Relaxed surfaces of Mn8Si2B3 (Pmmn)

Miller indices refer to the conventional cell with roughly a = 2.9 Å, b = 15.0 Å, c = 6.1 Å. A slab's termination, or an adsorbate's site, needn't be the most stable one. Unless it was free, the lattice is the bulk crystal's, which may come from another functional.

A (001) slab with H added as an adsorbate (24 B, 1 H, 64 Mn and 16 Si atoms, net moment 4.7 μB), relaxed in r2SCAN with the first 52 atoms held:
105
Lattice="6.0284 0 0 0 15.2289 0 0 0 25.7371" pbc="T T F"
Si 0.754 1.823 5.963
Si 3.768 1.823 5.963
Si 0.754 5.792 5.963
Si 3.768 5.792 5.963
Mn 0.754 11.422 5.969
Mn 3.768 11.422 5.969
Si 2.261 9.497 6.429
Si 5.275 9.497 6.429
Si 2.261 13.346 6.429
Si 5.275 13.346 6.429
Mn 2.261 3.807 6.468
Mn 5.275 3.807 6.468
Mn 2.261 0.446 7.41
Mn 5.275 0.446 7.41
Mn 2.261 7.168 7.41
Mn 5.275 7.168 7.41
Mn 2.261 11.422 8.071
Mn 5.275 11.422 8.071
Mn 0.754 2.507 8.332
Mn 3.768 2.507 8.332
Mn 0.754 5.107 8.332
Mn 3.768 5.107 8.332
Mn 0.754 9.291 8.415
Mn 3.768 9.291 8.415
Mn 0.754 13.552 8.415
Mn 3.768 13.552 8.415
B 0.754 0.416 9.088
B 3.768 0.416 9.088
B 0.754 7.198 9.088
B 3.768 7.198 9.088
B 2.261 3.807 9.164
B 5.275 3.807 9.164
B 2.261 8.037 9.532
B 5.275 8.037 9.532
B 0.754 11.422 9.474
B 3.768 11.422 9.474
B 2.261 14.806 9.532
B 5.275 14.806 9.532
Mn 2.261 1.654 10.205
Mn 5.275 1.654 10.205
Mn 2.261 5.96 10.205
Mn 5.275 5.96 10.205
Mn 2.261 10.112 10.253
Mn 5.275 10.112 10.253
Mn 2.261 12.731 10.253
Mn 5.275 12.731 10.253
Mn 0.754 3.807 10.553
Mn 3.768 3.807 10.553
Mn 0.754 8.074 11.211
Mn 3.768 8.074 11.211
Mn 0.754 14.769 11.211
Mn 3.768 14.769 11.211
Mn 0.752 11.419 12.043
Mn 3.769 11.419 12.043
Si 0.764 1.905 12.127
Si 3.758 1.905 12.127
Si 0.752 5.708 12.127
Si 3.769 5.708 12.127
Si 2.261 9.513 12.63
Si 5.275 9.513 12.633
Si 2.261 13.327 12.626
Si 5.275 13.33 12.624
Mn 2.261 3.809 12.7
Mn 5.275 3.799 12.698
Mn 2.261 0.479 13.528
Mn 5.275 0.495 13.49
Mn 2.261 7.127 13.517
Mn 5.275 7.128 13.52
Mn 2.261 11.42 14.229
Mn 5.275 11.427 14.237
Mn 0.76 2.529 14.472
Mn 3.761 2.529 14.472
Mn 0.753 5.084 14.469
Mn 3.769 5.084 14.469
Mn 0.758 13.572 14.546
Mn 3.763 13.572 14.546
Mn 0.756 9.265 14.558
Mn 3.765 9.265 14.558
B 0.759 0.438 15.182
B 3.762 0.438 15.182
B 2.261 3.811 15.186
B 5.275 3.804 15.178
B 0.753 7.175 15.185
B 3.768 7.175 15.185
B 2.261 8.019 15.629
B 5.275 8.022 15.631
B 0.753 11.421 15.596
B 3.768 11.421 15.596
B 5.275 14.826 15.558
B 2.261 14.82 15.658
Mn 2.261 1.68 16.3
Mn 5.275 1.684 16.262
Mn 2.261 5.919 16.271
Mn 5.275 5.918 16.273
Mn 2.261 10.108 16.533
Mn 5.275 10.108 16.522
Mn 2.261 12.737 16.509
Mn 5.275 12.727 16.517
Mn 0.749 3.808 16.897
Mn 3.772 3.808 16.897
Mn 0.754 7.99 17.306
Mn 3.768 7.99 17.306
Mn 0.65 14.815 17.271
Mn 3.872 14.815 17.271
H 5.275 13.759 18.007

A (001) slab with H added as an adsorbate (24 B, 1 H, 64 Mn and 16 Si atoms, net moment 5.2 μB), relaxed in r2SCAN with the first 52 atoms held:
105
Lattice="6.0284 0 0 0 15.2289 0 0 0 25.7371" pbc="T T F"
Si 0.754 1.823 5.963
Si 3.768 1.823 5.963
Si 0.754 5.792 5.963
Si 3.768 5.792 5.963
Mn 0.754 11.422 5.969
Mn 3.768 11.422 5.969
Si 2.261 9.497 6.429
Si 5.275 9.497 6.429
Si 2.261 13.346 6.429
Si 5.275 13.346 6.429
Mn 2.261 3.807 6.468
Mn 5.275 3.807 6.468
Mn 2.261 0.446 7.41
Mn 5.275 0.446 7.41
Mn 2.261 7.168 7.41
Mn 5.275 7.168 7.41
Mn 2.261 11.422 8.071
Mn 5.275 11.422 8.071
Mn 0.754 2.507 8.332
Mn 3.768 2.507 8.332
Mn 0.754 5.107 8.332
Mn 3.768 5.107 8.332
Mn 0.754 9.291 8.415
Mn 3.768 9.291 8.415
Mn 0.754 13.552 8.415
Mn 3.768 13.552 8.415
B 0.754 0.416 9.088
B 3.768 0.416 9.088
B 0.754 7.198 9.088
B 3.768 7.198 9.088
B 2.261 3.807 9.164
B 5.275 3.807 9.164
B 2.261 8.037 9.532
B 5.275 8.037 9.532
B 0.754 11.422 9.474
B 3.768 11.422 9.474
B 2.261 14.806 9.532
B 5.275 14.806 9.532
Mn 2.261 1.654 10.205
Mn 5.275 1.654 10.205
Mn 2.261 5.96 10.205
Mn 5.275 5.96 10.205
Mn 2.261 10.112 10.253
Mn 5.275 10.112 10.253
Mn 2.261 12.731 10.253
Mn 5.275 12.731 10.253
Mn 0.754 3.807 10.553
Mn 3.768 3.807 10.553
Mn 0.754 8.074 11.211
Mn 3.768 8.074 11.211
Mn 0.754 14.769 11.211
Mn 3.768 14.769 11.211
Mn 0.754 11.416 12.048
Mn 3.768 11.429 12.039
Si 0.754 1.902 12.127
Si 3.768 1.903 12.128
Si 0.754 5.712 12.123
Si 3.768 5.71 12.121
Si 2.273 9.512 12.633
Si 5.262 9.512 12.633
Si 2.257 13.329 12.631
Si 5.278 13.329 12.631
Mn 2.259 3.805 12.691
Mn 5.276 3.805 12.691
Mn 2.26 0.486 13.521
Mn 5.275 0.486 13.521
Mn 2.265 7.13 13.51
Mn 5.271 7.13 13.51
Mn 2.271 11.415 14.235
Mn 5.264 11.415 14.235
Mn 0.754 2.531 14.471
Mn 3.768 2.531 14.47
Mn 0.754 5.082 14.454
Mn 3.768 5.082 14.451
Mn 0.754 9.254 14.539
Mn 3.768 13.584 14.546
Mn 3.768 9.269 14.591
Mn 0.754 13.58 14.559
B 0.754 0.44 15.19
B 3.768 0.445 15.189
B 2.261 3.814 15.175
B 5.275 3.814 15.175
B 0.754 7.162 15.163
B 3.768 7.176 15.174
B 2.256 8.013 15.621
B 5.279 8.013 15.621
B 3.768 11.401 15.61
B 0.754 11.452 15.564
B 2.262 14.825 15.632
B 5.274 14.825 15.632
Mn 2.274 5.915 16.238
Mn 5.261 5.915 16.238
Mn 2.254 1.703 16.284
Mn 5.281 1.703 16.284
Mn 2.273 12.741 16.518
Mn 5.263 12.741 16.518
Mn 2.221 10.113 16.55
Mn 5.315 10.113 16.55
Mn 3.768 3.826 16.889
Mn 0.754 3.853 16.901
Mn 0.754 7.923 17.267
Mn 3.768 7.957 17.308
Mn 0.754 14.846 17.307
Mn 3.768 14.849 17.306
H 0.754 9.675 17.681

A (001) slab (24 B, 64 Mn and 16 Si atoms, net moment 5.7 μB), relaxed in r2SCAN with the first 52 atoms held:
104
Lattice="6.0284 0 0 0 15.2289 0 0 0 25.7371" pbc="T T F"
Si 0.754 1.823 5.963
Si 3.768 1.823 5.963
Si 0.754 5.792 5.963
Si 3.768 5.792 5.963
Mn 0.754 11.422 5.969
Mn 3.768 11.422 5.969
Si 2.261 9.497 6.429
Si 5.275 9.497 6.429
Si 2.261 13.346 6.429
Si 5.275 13.346 6.429
Mn 2.261 3.807 6.468
Mn 5.275 3.807 6.468
Mn 2.261 0.446 7.41
Mn 5.275 0.446 7.41
Mn 2.261 7.168 7.41
Mn 5.275 7.168 7.41
Mn 2.261 11.422 8.071
Mn 5.275 11.422 8.071
Mn 0.754 2.507 8.332
Mn 3.768 2.507 8.332
Mn 0.754 5.107 8.332
Mn 3.768 5.107 8.332
Mn 0.754 9.291 8.415
Mn 3.768 9.291 8.415
Mn 0.754 13.552 8.415
Mn 3.768 13.552 8.415
B 0.754 0.416 9.088
B 3.768 0.416 9.088
B 0.754 7.198 9.088
B 3.768 7.198 9.088
B 2.261 3.807 9.164
B 5.275 3.807 9.164
B 2.261 8.037 9.532
B 5.275 8.037 9.532
B 0.754 11.422 9.474
B 3.768 11.422 9.474
B 2.261 14.806 9.532
B 5.275 14.806 9.532
Mn 2.261 1.654 10.205
Mn 5.275 1.654 10.205
Mn 2.261 5.96 10.205
Mn 5.275 5.96 10.205
Mn 2.261 10.112 10.253
Mn 5.275 10.112 10.253
Mn 2.261 12.731 10.253
Mn 5.275 12.731 10.253
Mn 0.754 3.807 10.553
Mn 3.768 3.807 10.553
Mn 0.754 8.074 11.211
Mn 3.768 8.074 11.211
Mn 0.754 14.769 11.211
Mn 3.768 14.769 11.211
Mn 0.753 11.422 12.041
Mn 3.768 11.422 12.041
Si 0.754 1.904 12.127
Si 3.767 1.904 12.127
Si 0.753 5.71 12.126
Si 3.768 5.71 12.126
Si 2.261 9.513 12.63
Si 5.275 9.513 12.63
Si 2.261 13.33 12.63
Si 5.275 13.33 12.63
Mn 2.261 3.807 12.697
Mn 5.275 3.807 12.697
Mn 2.261 0.486 13.518
Mn 5.275 0.486 13.518
Mn 2.261 7.129 13.517
Mn 5.275 7.128 13.517
Mn 2.261 11.422 14.226
Mn 5.275 11.422 14.227
Mn 0.754 2.529 14.469
Mn 3.767 2.529 14.469
Mn 0.754 5.086 14.468
Mn 3.768 5.086 14.468
Mn 0.754 9.264 14.557
Mn 3.768 9.264 14.557
Mn 0.754 13.579 14.557
Mn 3.768 13.579 14.557
B 0.753 0.439 15.185
B 3.768 0.439 15.185
B 2.261 3.807 15.182
B 5.275 3.807 15.181
B 0.754 7.175 15.184
B 3.768 7.175 15.184
B 2.261 8.021 15.628
B 5.275 8.021 15.628
B 0.754 11.422 15.588
B 3.768 11.422 15.588
B 2.261 14.823 15.629
B 5.275 14.822 15.629
Mn 2.261 1.695 16.276
Mn 5.275 1.696 16.275
Mn 2.261 5.92 16.274
Mn 5.275 5.919 16.274
Mn 2.261 10.111 16.525
Mn 5.275 10.111 16.524
Mn 2.261 12.733 16.525
Mn 5.275 12.732 16.524
Mn 0.753 3.809 16.896
Mn 3.768 3.809 16.896
Mn 0.754 7.993 17.304
Mn 3.768 7.993 17.304
Mn 0.753 14.849 17.303
Mn 3.768 14.849 17.303

A (001) slab with S added as an adsorbate (24 B, 64 Mn, 1 S and 16 Si atoms, net moment 3.6 μB), relaxed in r2SCAN with the first 52 atoms held:
105
Lattice="6.0284 0 0 0 15.2289 0 0 0 25.7371" pbc="T T F"
Si 0.754 1.823 5.963
Si 3.768 1.823 5.963
Si 0.754 5.792 5.963
Si 3.768 5.792 5.963
Mn 0.754 11.422 5.969
Mn 3.768 11.422 5.969
Si 2.261 9.497 6.429
Si 5.275 9.497 6.429
Si 2.261 13.346 6.429
Si 5.275 13.346 6.429
Mn 2.261 3.807 6.468
Mn 5.275 3.807 6.468
Mn 2.261 0.446 7.41
Mn 5.275 0.446 7.41
Mn 2.261 7.168 7.41
Mn 5.275 7.168 7.41
Mn 2.261 11.422 8.071
Mn 5.275 11.422 8.071
Mn 0.754 2.507 8.332
Mn 3.768 2.507 8.332
Mn 0.754 5.107 8.332
Mn 3.768 5.107 8.332
Mn 0.754 9.291 8.415
Mn 3.768 9.291 8.415
Mn 0.754 13.552 8.415
Mn 3.768 13.552 8.415
B 0.754 0.416 9.088
B 3.768 0.416 9.088
B 0.754 7.198 9.088
B 3.768 7.198 9.088
B 2.261 3.807 9.164
B 5.275 3.807 9.164
B 2.261 8.037 9.532
B 5.275 8.037 9.532
B 0.754 11.422 9.474
B 3.768 11.422 9.474
B 2.261 14.806 9.532
B 5.275 14.806 9.532
Mn 2.261 1.654 10.205
Mn 5.275 1.654 10.205
Mn 2.261 5.96 10.205
Mn 5.275 5.96 10.205
Mn 2.261 10.112 10.253
Mn 5.275 10.112 10.253
Mn 2.261 12.731 10.253
Mn 5.275 12.731 10.253
Mn 0.754 3.807 10.553
Mn 3.768 3.807 10.553
Mn 0.754 8.074 11.211
Mn 3.768 8.074 11.211
Mn 0.754 14.769 11.211
Mn 3.768 14.769 11.211
Mn 0.753 11.43 12.042
Mn 3.768 11.43 12.042
Si 0.755 1.909 12.127
Si 3.766 1.909 12.127
Si 0.749 5.709 12.127
Si 3.772 5.709 12.127
Si 2.261 9.518 12.617
Si 5.275 9.522 12.625
Si 2.261 13.33 12.633
Si 5.275 13.332 12.63
Mn 2.261 3.815 12.698
Mn 5.275 3.812 12.692
Mn 2.261 0.486 13.516
Mn 5.275 0.49 13.513
Mn 2.261 7.126 13.504
Mn 5.275 7.131 13.518
Mn 2.261 11.418 14.239
Mn 5.275 11.423 14.24
Mn 0.753 2.532 14.466
Mn 3.768 2.532 14.466
Mn 0.747 5.079 14.47
Mn 3.774 5.079 14.47
Mn 0.757 9.279 14.546
Mn 3.764 9.279 14.546
Mn 0.75 13.584 14.553
Mn 3.771 13.584 14.553
B 0.754 0.443 15.181
B 3.767 0.443 15.181
B 2.261 3.807 15.171
B 5.275 3.804 15.185
B 0.746 7.169 15.182
B 3.775 7.169 15.182
B 2.261 8.024 15.56
B 5.275 8.008 15.641
B 0.758 11.453 15.599
B 3.763 11.453 15.599
B 2.261 14.823 15.628
B 5.275 14.829 15.624
Mn 2.261 1.695 16.267
Mn 5.275 1.697 16.264
Mn 2.261 5.924 16.261
Mn 5.275 5.912 16.298
Mn 5.275 10.11 16.496
Mn 2.261 10.15 16.528
Mn 5.275 12.75 16.531
Mn 2.261 12.75 16.524
Mn 0.761 3.795 16.905
Mn 3.76 3.795 16.905
Mn 0.835 8.023 17.22
Mn 3.686 8.023 17.22
Mn 0.752 14.864 17.307
Mn 3.769 14.864 17.307
S 2.261 9.13 18.62

A (001) slab with S added as an adsorbate (24 B, 64 Mn, 1 S and 16 Si atoms, net moment 4.3 μB), relaxed in r2SCAN with the first 52 atoms held:
105
Lattice="6.0284 0 0 0 15.2289 0 0 0 25.7371" pbc="T T F"
Si 0.754 1.823 5.963
Si 3.768 1.823 5.963
Si 0.754 5.792 5.963
Si 3.768 5.792 5.963
Mn 0.754 11.422 5.969
Mn 3.768 11.422 5.969
Si 2.261 9.497 6.429
Si 5.275 9.497 6.429
Si 2.261 13.346 6.429
Si 5.275 13.346 6.429
Mn 2.261 3.807 6.468
Mn 5.275 3.807 6.468
Mn 2.261 0.446 7.41
Mn 5.275 0.446 7.41
Mn 2.261 7.168 7.41
Mn 5.275 7.168 7.41
Mn 2.261 11.422 8.071
Mn 5.275 11.422 8.071
Mn 0.754 2.507 8.332
Mn 3.768 2.507 8.332
Mn 0.754 5.107 8.332
Mn 3.768 5.107 8.332
Mn 0.754 9.291 8.415
Mn 3.768 9.291 8.415
Mn 0.754 13.552 8.415
Mn 3.768 13.552 8.415
B 0.754 0.416 9.088
B 3.768 0.416 9.088
B 0.754 7.198 9.088
B 3.768 7.198 9.088
B 2.261 3.807 9.164
B 5.275 3.807 9.164
B 2.261 8.037 9.532
B 5.275 8.037 9.532
B 0.754 11.422 9.474
B 3.768 11.422 9.474
B 2.261 14.806 9.532
B 5.275 14.806 9.532
Mn 2.261 1.654 10.205
Mn 5.275 1.654 10.205
Mn 2.261 5.96 10.205
Mn 5.275 5.96 10.205
Mn 2.261 10.112 10.253
Mn 5.275 10.112 10.253
Mn 2.261 12.731 10.253
Mn 5.275 12.731 10.253
Mn 0.754 3.807 10.553
Mn 3.768 3.807 10.553
Mn 0.754 8.074 11.211
Mn 3.768 8.074 11.211
Mn 0.754 14.769 11.211
Mn 3.768 14.769 11.211
Mn 0.754 11.419 12.037
Mn 3.768 11.418 12.038
Si 0.754 1.901 12.128
Si 3.768 1.902 12.131
Si 0.754 5.707 12.127
Si 3.768 5.71 12.124
Si 2.261 9.512 12.627
Si 5.275 9.512 12.627
Si 2.262 13.328 12.629
Si 5.273 13.328 12.629
Mn 2.261 3.801 12.698
Mn 5.275 3.801 12.698
Mn 2.263 0.484 13.532
Mn 5.273 0.484 13.533
Mn 2.258 7.13 13.51
Mn 5.277 7.13 13.51
Mn 2.261 11.421 14.226
Mn 5.275 11.421 14.226
Mn 0.753 2.525 14.477
Mn 3.768 2.527 14.478
Mn 0.754 5.085 14.467
Mn 3.768 5.089 14.465
Mn 0.754 9.266 14.552
Mn 3.768 9.268 14.557
Mn 0.754 13.57 14.566
Mn 3.768 13.584 14.569
B 0.754 0.439 15.174
B 3.768 0.452 15.227
B 2.257 3.796 15.209
B 5.279 3.797 15.21
B 0.754 7.182 15.177
B 3.768 7.178 15.179
B 2.261 8.025 15.621
B 5.275 8.025 15.621
B 0.754 11.408 15.586
B 3.768 11.418 15.593
B 2.253 14.816 15.642
B 5.283 14.816 15.642
Mn 2.29 1.686 16.316
Mn 5.246 1.686 16.317
Mn 2.253 5.927 16.267
Mn 5.283 5.927 16.267
Mn 2.259 10.107 16.527
Mn 5.277 10.107 16.527
Mn 2.259 12.72 16.522
Mn 5.277 12.72 16.522
Mn 0.754 3.843 16.906
Mn 3.768 3.842 16.884
Mn 0.754 7.992 17.301
Mn 3.768 7.996 17.302
Mn 0.754 14.82 17.307
Mn 3.768 14.805 17.307
S 0.754 1.828 18.143

A (001) slab with CO added as an adsorbate (24 B, 1 C, 64 Mn, 1 O and 16 Si atoms, net moment 5.9 μB), relaxed in RPBE with the first 68 atoms held:
106
Lattice="5.9249 0 0 0 15.045 0 0 0 25.6521" pbc="T T F"
Si 0.741 1.731 5.973
Si 3.703 1.731 5.973
Si 0.741 5.791 5.973
Si 3.703 5.791 5.973
Mn 0.741 11.284 6.063
Mn 3.703 11.284 6.063
Mn 2.222 3.761 6.477
Mn 5.184 3.761 6.477
Si 2.222 9.329 6.503
Si 5.184 9.329 6.503
Si 2.222 13.238 6.503
Si 5.184 13.238 6.503
Mn 2.222 0.445 7.499
Mn 5.184 0.445 7.499
Mn 2.222 7.078 7.499
Mn 5.184 7.078 7.499
Mn 2.222 11.284 8.101
Mn 5.184 11.284 8.101
Mn 0.741 2.5 8.246
Mn 3.703 2.5 8.246
Mn 0.741 5.022 8.246
Mn 3.703 5.022 8.246
Mn 0.741 9.172 8.511
Mn 3.703 9.172 8.511
Mn 0.741 13.395 8.511
Mn 3.703 13.395 8.511
B 0.741 0.456 9.063
B 3.703 0.456 9.063
B 2.222 3.761 9.093
B 5.184 3.761 9.093
B 0.741 7.067 9.063
B 3.703 7.067 9.063
B 2.222 7.978 9.547
B 5.184 7.978 9.547
B 0.741 11.284 9.517
B 3.703 11.284 9.517
B 2.222 14.589 9.547
B 5.184 14.589 9.547
Mn 2.222 1.64 10.118
Mn 5.184 1.64 10.118
Mn 2.222 5.882 10.118
Mn 5.184 5.882 10.118
Mn 2.222 10.016 10.335
Mn 5.184 10.016 10.335
Mn 2.222 12.552 10.335
Mn 5.184 12.552 10.335
Mn 0.741 3.761 10.522
Mn 3.703 3.761 10.522
Mn 0.741 7.998 11.16
Mn 3.703 7.998 11.16
Mn 0.741 14.569 11.16
Mn 3.703 14.569 11.16
Mn 0.741 11.284 11.992
Mn 3.703 11.284 11.992
Si 0.741 1.842 12.064
Si 3.703 1.842 12.064
Si 0.741 5.681 12.064
Si 3.703 5.681 12.064
Si 2.222 9.364 12.648
Si 5.184 9.364 12.648
Si 2.222 13.203 12.648
Si 5.184 13.203 12.648
Mn 2.222 3.761 12.72
Mn 5.184 3.761 12.72
Mn 2.222 0.476 13.552
Mn 5.184 0.476 13.552
Mn 2.222 7.047 13.552
Mn 5.184 7.047 13.552
Mn 2.22 11.282 14.206
Mn 5.186 11.282 14.205
Mn 0.74 2.529 14.343
Mn 3.704 2.513 14.429
Mn 3.703 5.002 14.392
Mn 0.741 5.019 14.455
Mn 0.741 9.156 14.619
Mn 3.703 9.16 14.627
Mn 0.741 13.392 14.649
Mn 3.703 13.405 14.621
B 0.741 0.44 15.103
B 3.703 0.487 15.19
B 0.741 7.077 15.182
B 3.703 7.052 15.183
B 2.219 3.757 15.315
B 5.188 3.758 15.317
B 2.224 7.971 15.632
B 5.182 7.971 15.632
B 3.703 11.299 15.649
B 2.223 14.605 15.618
B 5.183 14.605 15.618
B 0.741 11.277 15.654
Mn 2.146 1.627 16.131
Mn 5.26 1.627 16.132
Mn 2.209 5.907 16.132
Mn 5.197 5.907 16.133
Mn 2.227 9.966 16.56
Mn 5.179 9.966 16.56
Mn 2.219 12.6 16.601
Mn 5.187 12.6 16.601
Mn 0.741 3.678 16.888
Mn 3.703 3.797 16.924
Mn 0.741 7.842 17.317
Mn 3.703 7.866 17.315
Mn 3.703 14.67 17.28
Mn 0.741 14.793 17.272
C 0.742 1.821 17.674
O 0.742 1.076 18.736

A (001) slab with O added as an adsorbate (24 B, 64 Mn, 1 O and 16 Si atoms, net moment 12.2 μB), relaxed in RPBE with the first 68 atoms held:
105
Lattice="5.9249 0 0 0 15.045 0 0 0 25.6521" pbc="T T F"
Si 0.741 1.731 5.973
Si 3.703 1.731 5.973
Si 0.741 5.791 5.973
Si 3.703 5.791 5.973
Mn 0.741 11.284 6.063
Mn 3.703 11.284 6.063
Mn 2.222 3.761 6.477
Mn 5.184 3.761 6.477
Si 2.222 9.329 6.503
Si 5.184 9.329 6.503
Si 2.222 13.238 6.503
Si 5.184 13.238 6.503
Mn 2.222 0.445 7.499
Mn 5.184 0.445 7.499
Mn 2.222 7.078 7.499
Mn 5.184 7.078 7.499
Mn 2.222 11.284 8.101
Mn 5.184 11.284 8.101
Mn 0.741 2.5 8.246
Mn 3.703 2.5 8.246
Mn 0.741 5.022 8.246
Mn 3.703 5.022 8.246
Mn 0.741 9.172 8.511
Mn 3.703 9.172 8.511
Mn 0.741 13.395 8.511
Mn 3.703 13.395 8.511
B 0.741 0.456 9.063
B 3.703 0.456 9.063
B 2.222 3.761 9.093
B 5.184 3.761 9.093
B 0.741 7.067 9.063
B 3.703 7.067 9.063
B 2.222 7.978 9.547
B 5.184 7.978 9.547
B 0.741 11.284 9.517
B 3.703 11.284 9.517
B 2.222 14.589 9.547
B 5.184 14.589 9.547
Mn 2.222 1.64 10.118
Mn 5.184 1.64 10.118
Mn 2.222 5.882 10.118
Mn 5.184 5.882 10.118
Mn 2.222 10.016 10.335
Mn 5.184 10.016 10.335
Mn 2.222 12.552 10.335
Mn 5.184 12.552 10.335
Mn 0.741 3.761 10.522
Mn 3.703 3.761 10.522
Mn 0.741 7.998 11.16
Mn 3.703 7.998 11.16
Mn 0.741 14.569 11.16
Mn 3.703 14.569 11.16
Mn 0.741 11.284 11.992
Mn 3.703 11.284 11.992
Si 0.741 1.842 12.064
Si 3.703 1.842 12.064
Si 0.741 5.681 12.064
Si 3.703 5.681 12.064
Si 2.222 9.364 12.648
Si 5.184 9.364 12.648
Si 2.222 13.203 12.648
Si 5.184 13.203 12.648
Mn 2.222 3.761 12.72
Mn 5.184 3.761 12.72
Mn 2.222 0.476 13.552
Mn 5.184 0.476 13.552
Mn 2.222 7.047 13.552
Mn 5.184 7.047 13.552
Mn 2.222 11.268 14.204
Mn 5.184 11.287 14.188
Mn 0.742 2.484 14.405
Mn 3.701 2.484 14.405
Mn 0.725 5.035 14.403
Mn 3.718 5.035 14.404
Mn 0.745 9.189 14.59
Mn 3.699 9.189 14.59
Mn 0.757 13.379 14.604
Mn 3.686 13.379 14.604
B 5.184 3.754 15.127
B 0.732 0.447 15.157
B 3.712 0.448 15.157
B 2.221 3.765 15.228
B 0.724 7.068 15.156
B 3.72 7.069 15.157
B 2.222 7.974 15.535
B 5.184 7.977 15.614
B 0.746 11.281 15.632
B 3.697 11.281 15.632
B 2.222 14.585 15.618
B 5.184 14.579 15.586
Mn 2.222 1.609 16.145
Mn 2.222 5.912 16.143
Mn 5.184 1.674 16.31
Mn 5.184 5.862 16.329
Mn 5.184 9.991 16.517
Mn 5.184 12.589 16.536
Mn 2.222 9.972 16.57
Mn 2.222 12.573 16.591
Mn 0.691 3.761 16.793
Mn 3.752 3.76 16.793
Mn 0.781 8.005 17.237
Mn 3.662 8.005 17.237
Mn 0.729 14.617 17.257
Mn 3.715 14.618 17.256
O 2.222 8.886 18.155

A (001) slab with O added as an adsorbate (24 B, 64 Mn, 1 O and 16 Si atoms, net moment 3.5 μB), relaxed in RPBE with the first 68 atoms held:
105
Lattice="5.9249 0 0 0 15.045 0 0 0 25.6521" pbc="T T F"
Si 0.741 1.731 5.973
Si 3.703 1.731 5.973
Si 0.741 5.791 5.973
Si 3.703 5.791 5.973
Mn 0.741 11.284 6.063
Mn 3.703 11.284 6.063
Mn 2.222 3.761 6.477
Mn 5.184 3.761 6.477
Si 2.222 9.329 6.503
Si 5.184 9.329 6.503
Si 2.222 13.238 6.503
Si 5.184 13.238 6.503
Mn 2.222 0.445 7.499
Mn 5.184 0.445 7.499
Mn 2.222 7.078 7.499
Mn 5.184 7.078 7.499
Mn 2.222 11.284 8.101
Mn 5.184 11.284 8.101
Mn 0.741 2.5 8.246
Mn 3.703 2.5 8.246
Mn 0.741 5.022 8.246
Mn 3.703 5.022 8.246
Mn 0.741 9.172 8.511
Mn 3.703 9.172 8.511
Mn 0.741 13.395 8.511
Mn 3.703 13.395 8.511
B 0.741 0.456 9.063
B 3.703 0.456 9.063
B 2.222 3.761 9.093
B 5.184 3.761 9.093
B 0.741 7.067 9.063
B 3.703 7.067 9.063
B 2.222 7.978 9.547
B 5.184 7.978 9.547
B 0.741 11.284 9.517
B 3.703 11.284 9.517
B 2.222 14.589 9.547
B 5.184 14.589 9.547
Mn 2.222 1.64 10.118
Mn 5.184 1.64 10.118
Mn 2.222 5.882 10.118
Mn 5.184 5.882 10.118
Mn 2.222 10.016 10.335
Mn 5.184 10.016 10.335
Mn 2.222 12.552 10.335
Mn 5.184 12.552 10.335
Mn 0.741 3.761 10.522
Mn 3.703 3.761 10.522
Mn 0.741 7.998 11.16
Mn 3.703 7.998 11.16
Mn 0.741 14.569 11.16
Mn 3.703 14.569 11.16
Mn 0.741 11.284 11.992
Mn 3.703 11.284 11.992
Si 0.741 1.842 12.064
Si 3.703 1.842 12.064
Si 0.741 5.681 12.064
Si 3.703 5.681 12.064
Si 2.222 9.364 12.648
Si 5.184 9.364 12.648
Si 2.222 13.203 12.648
Si 5.184 13.203 12.648
Mn 2.222 3.761 12.72
Mn 5.184 3.761 12.72
Mn 2.222 0.476 13.552
Mn 5.184 0.476 13.552
Mn 2.222 7.047 13.552
Mn 5.184 7.047 13.552
Mn 2.221 11.267 14.216
Mn 5.183 11.288 14.202
Mn 0.733 2.519 14.385
Mn 3.707 5.005 14.388
Mn 3.712 2.503 14.452
Mn 0.743 5.019 14.453
Mn 0.733 9.171 14.603
Mn 3.71 9.174 14.61
Mn 0.741 13.399 14.616
Mn 3.701 13.402 14.611
B 3.703 0.443 15.179
B 0.74 0.458 15.172
B 0.729 7.075 15.19
B 3.709 7.06 15.181
B 2.225 3.757 15.299
B 5.185 3.769 15.327
B 2.22 7.971 15.543
B 0.745 11.28 15.646
B 3.695 11.291 15.647
B 2.22 14.587 15.628
B 5.185 14.589 15.624
B 5.182 7.968 15.662
Mn 2.218 1.611 16.117
Mn 5.189 1.61 16.125
Mn 2.224 5.904 16.127
Mn 5.171 5.904 16.152
Mn 5.179 9.992 16.536
Mn 2.221 9.959 16.585
Mn 2.217 12.594 16.576
Mn 5.186 12.609 16.564
Mn 0.755 3.712 16.913
Mn 3.688 3.756 16.915
Mn 0.802 7.946 17.284
Mn 3.641 7.975 17.275
Mn 0.74 14.704 17.313
Mn 3.703 14.729 17.312
O 2.218 8.907 18.185

A (001) slab with Mn2Si4 beyond the crystal's formula (12 B, 34 Mn and 12 Si atoms, net moment 7.5 μB), relaxed in r2SCAN:
58
Lattice="3.0142 0 0 0 15.2289 0 0 0 27.2547" pbc="T T F"
Si 2.261 9.424 7.199
Si 2.261 13.419 7.199
Mn 2.261 3.807 7.254
Si 0.754 1.89 7.704
Si 0.754 5.724 7.704
Mn 0.754 11.422 7.698
Mn 0.754 8.05 8.658
Mn 0.754 14.794 8.658
Mn 0.754 3.807 9.363
Mn 2.261 10.119 9.559
Mn 2.261 12.724 9.559
Mn 2.261 1.687 9.692
Mn 2.261 5.928 9.692
B 2.261 8.025 10.336
B 2.261 14.819 10.336
B 0.754 11.422 10.384
B 0.754 0.427 10.793
B 2.261 3.807 10.791
B 0.754 7.187 10.793
Mn 0.754 9.275 11.417
Mn 0.754 13.568 11.417
Mn 0.754 2.496 11.536
Mn 0.754 5.118 11.536
Mn 2.261 11.422 11.779
Mn 2.261 0.456 12.468
Mn 2.261 7.158 12.468
Mn 2.261 3.807 13.305
Si 2.261 9.516 13.365
Si 2.261 13.327 13.365
Si 0.754 1.902 13.89
Si 0.754 5.712 13.89
Mn 0.754 11.422 13.95
Mn 0.754 8.071 14.787
Mn 0.754 14.772 14.787
Mn 0.754 3.807 15.475
Mn 2.261 10.111 15.718
Mn 2.261 12.733 15.718
Mn 2.261 1.661 15.838
Mn 2.261 5.954 15.838
B 2.261 8.041 16.462
B 0.754 11.422 16.464
B 2.261 14.802 16.462
B 0.754 0.41 16.918
B 2.261 3.807 16.87
B 0.754 7.204 16.918
Mn 0.754 9.301 17.563
Mn 0.754 13.542 17.563
Mn 0.754 2.505 17.696
Mn 0.754 5.109 17.696
Mn 2.261 11.422 17.891
Mn 2.261 0.435 18.596
Mn 2.261 7.179 18.596
Mn 2.261 3.807 19.557
Si 2.261 9.505 19.551
Si 2.261 13.339 19.551
Mn 0.754 11.422 20
Si 0.754 1.809 20.055
Si 0.754 5.805 20.055
